Relaxed point defects in Ni8Pd3As4 (Fm-3m)

Each is one defect in a periodic cell, named by the atoms that it adds and removes. Nearby atoms may have rearranged, and its site needn't be the most stable one. Unless it was free, the lattice is the bulk crystal's, which may come from another functional.

One interstitial Ga atom (As32GaNi64Pd24), relaxed in r2SCAN with the lattice free:
121
Lattice="0.0001 0 -11.4839 11.4565 -0.1311 0.0001 0.1309 -11.4567 0" pbc="T T T"
Ni 7.171 -7.162 -10.157
Ni 1.356 -1.39 -10.157
Ni 10.179 -10.313 -10.14
Ni 1.419 -10.118 -10.117
Ni 4.442 -7.095 -10.117
Ni 7.152 -4.521 -10.145
Ni 4.507 -4.398 -10.14
Ni 10.171 -1.502 -10.145
Ni 1.925 -7.601 -9.699
Ni 7.731 -9.668 -9.598
Ni 3.839 -9.514 -9.603
Ni 9.616 -7.791 -9.558
Ni 1.984 -3.835 -9.558
Ni 3.861 -1.95 -9.598
Ni 9.563 -3.913 -9.541
Ni 7.787 -2.137 -9.523
Pd 5.977 -0.327 -9.167
Pd 11.382 -5.732 -9.145
As 11.546 -8.785 -8.697
As 5.821 -8.638 -8.713
As 2.978 -5.764 -8.697
As 2.831 -0.04 -8.714
As 8.635 -5.851 -8.623
As 5.791 -2.986 -8.629
As 0.044 -2.854 -8.623
As 8.636 -0.141 -8.629
Pd 5.786 -5.848 -8.127
Pd 0.041 -0.005 -8.127
Ni 9.663 -9.646 -7.692
Ni 7.732 -7.808 -7.708
Ni 7.676 -3.957 -7.656
Ni 3.84 -3.882 -7.692
Ni 2.002 -1.951 -7.709
Ni 9.607 -2.026 -7.656
Ni 4.77 -10.446 -7.558
Ni 2.061 -9.559 -7.578
Ni 3.883 -7.737 -7.578
Ni 1.226 -6.902 -7.432
Ni 7.291 -10.326 -7.112
Ni 10.12 -7.125 -7.101
Ni 10.109 -4.459 -7.067
Ni 1.319 -4.339 -7.101
Ni 4.52 -1.51 -7.112
Ni 7.171 -1.521 -7.044
As 0.279 -11.35 -5.745
Ga 3.863 -9.54 -5.745
Pd 11.444 -9.108 -5.745
As 8.7 -8.717 -5.745
Pd 5.992 -8.32 -5.745
As 2.225 -7.9 -5.745
As 5.675 -5.955 -5.745
Pd 8.083 -5.867 -5.745
As 11.443 -5.793 -5.745
Pd 3.302 -5.664 -5.745
Pd 5.764 -3.548 -5.745
As 8.643 -2.993 -5.745
As 2.91 -2.92 -5.745
Pd 0.061 -2.301 -5.745
Pd 2.513 -0.213 -5.745
As 5.802 -0.152 -5.745
Pd 9.198 -0.114 -5.745
Ni 7.291 -10.326 -4.378
Ni 10.12 -7.125 -4.388
Ni 10.109 -4.459 -4.422
Ni 1.319 -4.339 -4.388
Ni 4.52 -1.51 -4.378
Ni 7.171 -1.521 -4.446
Ni 1.226 -6.902 -4.058
Ni 4.769 -10.446 -3.932
Ni 2.061 -9.559 -3.911
Ni 3.883 -7.737 -3.911
Ni 9.663 -9.646 -3.798
Ni 7.732 -7.808 -3.781
Ni 7.676 -3.957 -3.833
Ni 3.84 -3.882 -3.798
Ni 2.002 -1.952 -3.781
Ni 9.607 -2.026 -3.833
Pd 5.786 -5.848 -3.363
Pd 0.041 -0.005 -3.363
As 8.635 -5.851 -2.866
As 5.791 -2.986 -2.861
As 0.044 -2.854 -2.866
As 8.636 -0.141 -2.861
As 11.546 -8.785 -2.793
As 5.821 -8.638 -2.777
As 2.978 -5.764 -2.793
As 2.831 -0.04 -2.776
Pd 11.382 -5.732 -2.345
Pd 5.977 -0.327 -2.323
Ni 7.787 -2.137 -1.967
Ni 7.731 -9.668 -1.891
Ni 3.839 -9.514 -1.886
Ni 9.616 -7.791 -1.932
Ni 9.563 -3.913 -1.949
Ni 1.984 -3.835 -1.932
Ni 3.861 -1.95 -1.891
Ni 1.925 -7.601 -1.791
Ni 1.419 -10.118 -1.373
Ni 4.442 -7.095 -1.373
Ni 10.179 -10.313 -1.35
Ni 7.17 -7.162 -1.333
Ni 7.152 -4.521 -1.344
Ni 4.506 -4.398 -1.35
Ni 10.171 -1.502 -1.344
Ni 1.356 -1.39 -1.333
Pd 3.416 -11.456 -0.003
As 5.795 -11.47 -0.003
Pd 5.78 -9.091 -0.003
As 8.679 -8.711 -0.003
As 2.939 -8.615 -0.003
Pd 11.441 -8.345 -0.003
As 0.172 -5.847 -0.003
As 5.804 -5.807 -0.003
Pd 9.206 -5.848 -0.003
Pd 2.539 -5.66 -0.003
Pd 0.041 -3.424 -0.003
As 8.661 -3.011 -0.003
As 2.904 -2.898 -0.003
Pd 5.856 -2.436 -0.003
Pd 8.086 -0.206 -0.003
As 0 -0.023 -0.003
